Relaxed point defects in In2S2Se (I41/amd)

Each is one defect in a periodic cell, named by the atoms that it adds and removes. Nearby atoms may have rearranged, and its site needn't be the most stable one. Unless it was free, the lattice is the bulk crystal's, which may come from another functional.

In in place of one S atom (In33S31Se16, charge -2, atomic moments summing to 0.6 μB), loosely relaxed in r2SCAN:
80
Lattice="-7.7374 -7.7374 0 7.7374 -7.7374 0 -3.8687 -3.8687 16.4667" pbc="T T T"
In 0.019 -11.714 0.014
S -1.882 -9.731 0.039
S -1.941 -2.033 0
S 1.865 -1.999 0.039
S 1.864 -9.746 0.11
In 0.058 -7.849 0.13
S 1.9 -5.856 0.118
S 5.81 -5.862 0.106
In -0.105 -0.118 0.079
S -5.93 -5.978 0.162
S -1.828 -5.971 0.176
In -3.877 -9.67 1.501
In 3.877 -9.688 1.553
In -1.857 -13.569 2.742
Se -0.025 -11.651 2.68
Se -7.807 -7.806 2.745
In 1.829 -5.801 2.749
Se -0.011 -3.886 2.667
In 1.783 -13.609 2.759
Se 0.034 -7.775 2.793
In -1.812 -5.847 2.772
S -3.879 -11.77 2.88
S -3.882 -7.585 2.903
S 3.858 -7.569 2.907
S -3.882 -4.088 2.876
S -2.108 -13.497 5.419
S -5.648 -5.767 5.415
S -2.109 -5.768 5.42
S 2.108 -5.752 5.412
In 3.873 -11.451 5.47
In -3.873 -11.444 5.49
In -3.88 -7.801 5.549
Se -5.835 -9.623 5.58
Se -1.921 -9.621 5.568
Se 1.922 -9.625 5.578
Se 5.822 -9.62 5.581
In 3.875 -7.792 5.552
In -0.007 -13.475 6.792
In 0.005 -5.749 6.768
S -3.882 -11.487 8.122
S 3.893 -11.489 8.108
In -1.943 -17.386 8.239
In -5.811 -9.667 8.23
In -1.933 -9.611 8.215
In 1.927 -9.63 8.223
S -3.867 -7.747 8.173
S 3.859 -7.743 8.184
S -7.742 -11.531 8.303
S -0.012 -11.49 8.28
S -7.742 -7.761 8.259
S 0.004 -7.727 8.264
In -3.765 -5.715 9.623
In -3.914 -13.45 9.651
Se -1.958 -9.577 10.849
Se -1.954 -17.393 10.873
In 0.026 -15.438 10.858
S -1.828 -13.406 10.938
S 1.859 -13.397 10.86
Se -5.755 -9.667 10.859
Se 1.947 -9.599 10.851
In 0.009 -7.764 10.943
In -7.729 -11.453 11.021
In -0.026 -11.413 10.993
S -5.963 -13.493 11.092
S -1.745 -5.75 11.091
In -5.544 -5.823 13.505
S 0.042 -11.593 13.574
S 0.022 -7.558 13.623
In 0.043 -15.198 13.737
In -2.097 -13.547 13.669
S -7.718 -11.858 13.671
In -5.719 -13.565 13.822
Se -3.656 -7.845 13.837
Se -4.031 -15.567 13.858
Se -3.873 -11.649 13.914
In -1.96 -5.837 13.853
Se -3.809 -3.915 13.875
In -0.024 -9.637 15
In -7.745 -9.765 15.139
In -3.927 -7.84 16.461

In in place of one Se atom (In33S32Se15, charge +3), relaxed in r2SCAN:
80
Lattice="-7.7374 -7.7374 0 7.7374 -7.7374 0 -3.8687 -3.8687 16.4667" pbc="T T T"
S -1.835 -13.591 0.091
S 1.829 -13.593 0.095
S -1.906 -5.767 0.068
S 1.9 -5.767 0.066
In -3.903 -9.601 1.378
In 3.893 -9.601 1.374
Se -0.001 -7.732 2.628
Se 0 -3.861 2.639
In -2.06 -13.361 2.685
In 2.059 -13.354 2.69
Se -0.002 -11.761 2.663
In -1.863 -5.835 2.714
In 1.86 -5.834 2.711
S -3.958 -11.676 2.834
S -3.946 -7.551 2.847
S 3.945 -7.552 2.844
S -3.782 -3.936 2.835
In -7.741 -8.853 3.596
S -2.081 -13.562 5.327
S -5.656 -5.823 5.328
S -2.11 -5.783 5.357
S 2.109 -5.784 5.354
In -3.851 -11.534 5.561
In 3.851 -11.533 5.563
Se -5.805 -9.657 5.58
Se -1.95 -9.676 5.567
Se 1.949 -9.674 5.562
Se 5.803 -9.65 5.58
In -3.849 -7.811 5.555
In 3.845 -7.806 5.558
In -0.002 -13.522 6.781
In 0.002 -5.781 6.773
S -3.89 -11.54 8.176
S 3.892 -11.54 8.176
In -1.928 -9.657 8.231
In 1.93 -9.659 8.225
S -3.887 -7.784 8.173
S 0.007 -7.777 8.249
S 3.884 -7.78 8.178
In -1.919 -17.381 8.287
S -7.732 -11.523 8.264
S 0.001 -11.547 8.26
In -5.814 -9.647 8.292
S -7.738 -7.781 8.274
In -3.872 -13.53 9.709
In -3.866 -5.798 9.698
Se -1.939 -17.411 10.912
In -7.73 -11.511 10.944
In -0.006 -11.508 10.929
Se -5.791 -9.671 10.922
Se -1.943 -9.672 10.87
Se 1.946 -9.676 10.864
In 0.01 -7.849 10.93
S 1.743 -13.555 11.048
In -7.743 -7.845 10.972
S -1.74 -5.819 11.043
S -5.976 -13.546 11.087
S -1.767 -13.54 11.087
Se 3.867 -11.596 13.539
S -7.758 -11.795 13.634
S 0.007 -11.786 13.623
S 0.005 -7.584 13.637
S -0.009 -15.312 13.658
In -5.71 -13.547 13.736
In -2.04 -13.536 13.731
In -5.713 -5.818 13.68
In -2.033 -5.831 13.673
Se -3.872 -15.49 13.83
Se -3.877 -11.599 13.814
Se -3.878 -7.749 13.801
In -7.74 -9.698 14.989
In -0.004 -9.694 14.985
In 3.868 -11.512 16.083
S -5.758 -13.538 16.433
S -1.989 -13.536 16.429
In -3.874 -11.568 16.436
In -3.872 -7.716 16.426
S -5.655 -5.687 16.434
S -2.087 -5.69 16.431
In -3.872 -15.436 16.45

In in place of one Se atom (In33S32Se15, charge +5), loosely relaxed in r2SCAN:
80
Lattice="-7.7374 -7.7374 0 7.7374 -7.7374 0 -3.8687 -3.8687 16.4667" pbc="T T T"
S -1.85 -13.586 0.048
S 1.836 -13.582 0.046
S -1.85 -5.683 0.045
S 1.854 -5.686 0.046
In -3.929 -9.574 1.356
In 3.922 -9.573 1.355
In -2.141 -13.322 2.612
In 2.127 -13.319 2.612
Se -0.004 -7.715 2.616
Se -0.007 -11.828 2.656
In -1.849 -5.817 2.66
In 1.845 -5.822 2.665
Se 0.002 -3.82 2.688
S -3.986 -11.626 2.85
S -3.929 -7.516 2.835
S 3.923 -7.52 2.841
S -3.759 -3.892 2.845
In 0.001 -3.134 5.21
S -2.098 -13.552 5.306
S -5.645 -5.814 5.303
S -2.002 -5.641 5.334
S 1.997 -5.639 5.336
In -3.674 -11.482 5.546
In 3.674 -11.483 5.538
Se -5.577 -9.562 5.565
Se -1.875 -9.556 5.585
Se 1.88 -9.555 5.58
Se 5.577 -9.559 5.559
In -3.658 -7.594 5.561
In 3.656 -7.588 5.576
In -0.002 -13.54 6.776
In -0.004 -6.05 6.84
S 0.005 -3.747 7.823
S -3.868 -11.537 8.147
S 3.872 -11.532 8.138
S -0.002 -11.565 8.25
S -7.736 -7.838 8.212
S -3.833 -7.74 8.157
S 3.839 -7.743 8.168
In -1.997 -17.343 8.268
In -1.929 -9.694 8.273
In 1.935 -9.704 8.271
In -5.725 -9.607 8.277
S 0.013 -7.868 8.381
In -3.868 -13.505 9.724
In -3.872 -5.766 9.704
In -0.018 -11.513 10.936
Se -9.677 -9.7 10.867
Se -5.788 -9.689 10.877
Se -1.962 -9.687 10.903
Se 1.959 -9.699 10.902
In -7.752 -7.844 10.932
S 1.719 -13.557 11.002
In -7.718 -11.491 11.027
S -1.699 -5.782 10.98
S -1.763 -13.553 11.073
S -5.996 -13.519 11.06
In 0.014 -7.89 11.053
Se 3.852 -11.562 13.464
S -0.006 -15.292 13.613
S -0.007 -11.774 13.625
Se -3.869 -7.712 13.613
In -5.724 -5.794 13.632
In -2.043 -5.77 13.615
In -5.69 -13.503 13.732
In -2.043 -13.519 13.73
S -7.744 -11.76 13.655
S -0.004 -7.532 13.66
Se -3.878 -15.465 13.823
Se -3.868 -11.563 13.812
In -0.023 -9.67 14.961
In -7.72 -9.637 14.976
In 3.86 -11.488 16.002
In -3.862 -7.686 16.209
In -3.877 -15.41 16.442
S -5.765 -13.515 16.431
S -1.977 -13.524 16.429
In -3.867 -11.571 16.43
S -5.621 -5.698 16.407
S -2.122 -5.689 16.403

In in place of one Se atom (In33S32Se15, charge +4, atomic moments summing to 0.7 μB), loosely relaxed in r2SCAN:
80
Lattice="-7.7374 -7.7374 0 7.7374 -7.7374 0 -3.8687 -3.8687 16.4667" pbc="T T T"
S -1.881 -5.725 0.007
S 1.881 -5.726 0.015
S -1.843 -13.585 0.066
S 1.833 -13.58 0.056
In -3.923 -9.553 1.346
In 3.917 -9.551 1.344
Se 0.005 -3.834 2.525
In -2.14 -13.304 2.644
In 2.132 -13.302 2.631
Se -0.003 -7.719 2.603
In -1.848 -5.815 2.625
In 1.847 -5.822 2.634
Se -0.003 -11.811 2.659
S -3.993 -11.612 2.839
S -3.924 -7.507 2.831
S 3.921 -7.513 2.838
S -3.748 -3.876 2.834
In 0 -3.245 5.134
S -2.104 -13.526 5.31
S -5.639 -5.788 5.306
S -1.999 -5.651 5.334
S 1.993 -5.653 5.339
In -3.724 -11.467 5.55
In 3.723 -11.468 5.543
Se -1.873 -9.591 5.586
Se 1.871 -9.593 5.583
Se -5.623 -9.533 5.58
Se 5.622 -9.533 5.579
In -3.658 -7.618 5.57
In 3.653 -7.618 5.586
In -0.001 -13.515 6.756
In -0.007 -5.955 6.898
S -7.733 -11.506 8.117
S -3.883 -11.532 8.158
S 3.883 -11.532 8.152
S -7.739 -7.795 8.224
S -3.836 -7.746 8.17
S 3.836 -7.748 8.182
In -1.975 -17.338 8.282
S -0.003 -11.562 8.265
In -1.934 -9.699 8.27
In 1.937 -9.707 8.267
In -5.754 -9.595 8.287
S 0.009 -7.856 8.362
In -3.87 -13.511 9.724
In -3.872 -5.776 9.71
Se -1.951 -17.41 10.886
In -7.721 -11.494 10.903
In -0.014 -11.508 10.942
Se -5.781 -9.662 10.894
Se -1.962 -9.686 10.903
Se 1.959 -9.695 10.9
In -7.751 -7.841 10.931
S 1.725 -13.553 11.015
In 0.012 -7.883 11.026
S -1.716 -5.795 11
S -5.988 -13.528 11.064
S -1.763 -13.547 11.076
Se 3.852 -11.558 13.473
S -0.007 -15.298 13.622
S -7.745 -11.763 13.594
S -0.001 -11.784 13.619
Se -3.858 -7.708 13.646
In -5.72 -5.798 13.644
In -2.03 -5.763 13.627
In -5.697 -13.511 13.718
In -2.042 -13.54 13.728
S 0.003 -7.547 13.652
Se -3.882 -15.478 13.823
Se -3.863 -11.579 13.797
In -7.741 -9.674 14.953
In 0 -9.683 14.958
In 3.863 -11.487 16.012
In -3.861 -7.699 16.24
In -3.88 -15.42 16.443
S -5.762 -13.525 16.421
S -1.985 -13.533 16.425
In -3.869 -11.57 16.413
S -5.638 -5.675 16.397
S -2.1 -5.665 16.389
